Relaxed point defects in Ag2HgGeTeSe3 (Cm)

Each is one defect in a periodic cell, named by the atoms that it adds and removes. Nearby atoms may have rearranged, and its site needn't be the most stable one. Unless it was free, the lattice is the bulk crystal's, which may come from another functional.

One interstitial Ag atom (Ag13Ge6Hg6Se18Te6, charge +1), relaxed in r2SCAN+rVV10:
49
Lattice="8.4717 -4.1739 -6.0052 4.3979 -8.3478 6.0854 -4.3979 -8.3478 -6.0854" pbc="T T T"
Hg 6.088 -12.563 -9.03
Se 4.176 -8.076 -7.882
Te 3.806 -12.46 -7.471
Ag 4.081 -10.001 -6.245
Ag 0.149 -10.796 -6.073
Ag 4.351 -6.442 -5.827
Ag 4.253 -14.607 -5.715
Ag 8.496 -10.692 -5.617
Se 6.084 -10.904 -4.652
Se 6.596 -5.911 -4.668
Se 6.363 -18.945 -4.631
Se 1.97 -14.812 -4.572
Se 6.523 -14.618 -4.571
Se -2.032 -10.58 -4.588
Se -2.266 -6.116 -4.557
Se 2.129 -10.262 -4.525
Se 2.102 -6.445 -4.529
Ge 6.211 -12.756 -3.151
Ge 10.529 -16.696 -3.1
Ge -2.185 -12.463 -3.141
Ge 1.882 -8.351 -3.115
Hg 5.756 -7.732 -3.082
Ge 6.258 -4.082 -3.131
Hg 6.12 -16.804 -3.035
Hg 10.541 -12.642 -3.018
Hg 1.981 -12.536 -3.037
Hg 1.817 -4.127 -3.044
Ag 7.574 -9.911 -2.836
Se 4.299 -4.244 -1.822
Se 4.334 -12.749 -1.72
Se -0.005 -8.216 -1.708
Se 8.753 -7.974 -1.708
Te 8.236 -12.52 -1.452
Te 3.911 -16.802 -1.411
Te -0.238 -12.503 -1.43
Te 3.848 -8.561 -1.385
Te -0.4 -4.359 -1.431
Ag 0.402 -2.097 -0.15
Ag 8.715 -10.061 -0.125
Ag 4.347 -6.174 -0.108
Ag 0.116 -14.853 -0.046
Ag 4.61 -10.892 0.035
Ag 0.258 -10.14 -0.036
Ag 4.345 -14.567 0.155
Se 2.341 -10.658 1.43
Se 6.613 -10.277 1.512
Se 2.261 -6.073 1.555
Ge 6.36 -8.375 2.943
Se 4.442 -8.438 4.331

One interstitial Ag atom (Ag13Ge6Hg6Se18Te6, charge -1), relaxed in r2SCAN+rVV10:
49
Lattice="8.4717 -4.1739 -6.0052 4.3979 -8.3478 6.0854 -4.3979 -8.3478 -6.0854" pbc="T T T"
Hg 5.909 -12.512 -9.051
Se 4.186 -8.319 -7.768
Te 3.726 -12.422 -7.358
Ag 4.516 -14.833 -6.207
Ag 0.083 -10.729 -6.08
Ag 4.396 -10.133 -5.905
Ag 4.264 -6.511 -5.833
Se 2.278 -14.846 -4.665
Se 6.527 -10.819 -4.575
Se 6.495 -5.761 -4.649
Se 6.455 -18.781 -4.53
Se 6.476 -14.604 -4.535
Se -2.079 -10.591 -4.514
Se 2.067 -10.237 -4.508
Se 1.987 -6.452 -4.456
Se -2.12 -6.111 -4.548
Ag 7.804 -8.237 -4.425
Hg 5.066 -8.324 -3.767
Ge 6.362 -12.674 -3.151
Hg 1.892 -12.621 -3.227
Ge 10.452 -16.65 -3.137
Ge -2.162 -12.524 -3.086
Hg 10.441 -12.514 -3.126
Hg 1.792 -4.118 -3.057
Ge 6.281 -3.997 -3.131
Ge 1.747 -8.372 -3.005
Hg 6.128 -16.695 -2.903
Se 4.364 -12.52 -1.888
Se 8.649 -8.37 -1.872
Se 4.3 -4.178 -1.833
Se -0.174 -8.306 -1.657
Te -0.177 -12.559 -1.41
Te 8.291 -12.625 -1.381
Te -0.447 -4.19 -1.425
Te 3.873 -16.688 -1.346
Te 3.694 -8.442 -1.265
Ag 4.657 -6.096 -0.154
Ag 8.84 -10.234 -0.077
Ag 0.303 -1.851 -0.05
Ag 4.442 -14.277 -0.024
Ag 4.677 -10.791 -0.013
Ag 0.217 -14.932 0.063
Ag 0.223 -10.218 0.051
Ag 0.359 -6.468 0.127
Se 2.38 -10.575 1.413
Se 6.669 -10.263 1.518
Se 2.487 -6.04 1.5
Ge 6.392 -8.343 2.923
Se 4.431 -8.347 4.235

One interstitial Ag atom (Ag13Ge6Hg6Se18Te6, atomic moments summing to 0.7 μB), relaxed in r2SCAN+rVV10:
49
Lattice="8.4717 -4.1739 -6.0052 4.3979 -8.3478 6.0854 -4.3979 -8.3478 -6.0854" pbc="T T T"
Hg 5.949 -12.487 -9.044
Se 4.153 -8.32 -7.82
Te 3.74 -12.424 -7.394
Ag 4.476 -14.819 -6.199
Ag 0.062 -10.728 -6.086
Ag 4.321 -10.087 -5.921
Ag 4.24 -6.569 -5.858
Se 6.474 -5.825 -4.682
Se 2.263 -14.834 -4.644
Se 6.454 -14.516 -4.554
Se 6.491 -10.784 -4.636
Se 6.427 -18.839 -4.545
Se -2.074 -10.586 -4.505
Se 2.057 -10.228 -4.518
Se 1.98 -6.44 -4.495
Se -2.138 -6.077 -4.548
Ag 7.894 -8.264 -4.444
Hg 5.17 -8.33 -3.733
Hg 1.929 -12.614 -3.187
Ge 10.479 -16.664 -3.082
Ge 6.328 -12.606 -3.133
Ge -2.149 -12.517 -3.064
Hg 1.863 -4.089 -3.089
Ge 6.262 -4.051 -3.13
Hg 6.084 -16.669 -3.033
Hg 10.47 -12.534 -3.033
Ge 1.763 -8.349 -3.037
Se 8.657 -8.368 -1.858
Se 4.354 -12.482 -1.844
Se 4.301 -4.208 -1.808
Se -0.136 -8.318 -1.661
Te 3.904 -16.7 -1.369
Te 8.263 -12.63 -1.378
Te -0.163 -12.547 -1.397
Te -0.382 -4.237 -1.444
Te 3.747 -8.417 -1.343
Ag 8.813 -10.252 -0.082
Ag 4.621 -6.113 -0.099
Ag 0.346 -1.914 -0.084
Ag 4.398 -14.309 -0.039
Ag 4.598 -10.738 0.037
Ag 0.191 -14.912 0.07
Ag 0.229 -10.215 0.066
Ag 0.393 -6.502 0.134
Se 2.348 -10.605 1.482
Se 6.641 -10.231 1.503
Se 2.478 -6.061 1.549
Ge 6.396 -8.332 2.939
Se 4.451 -8.354 4.278
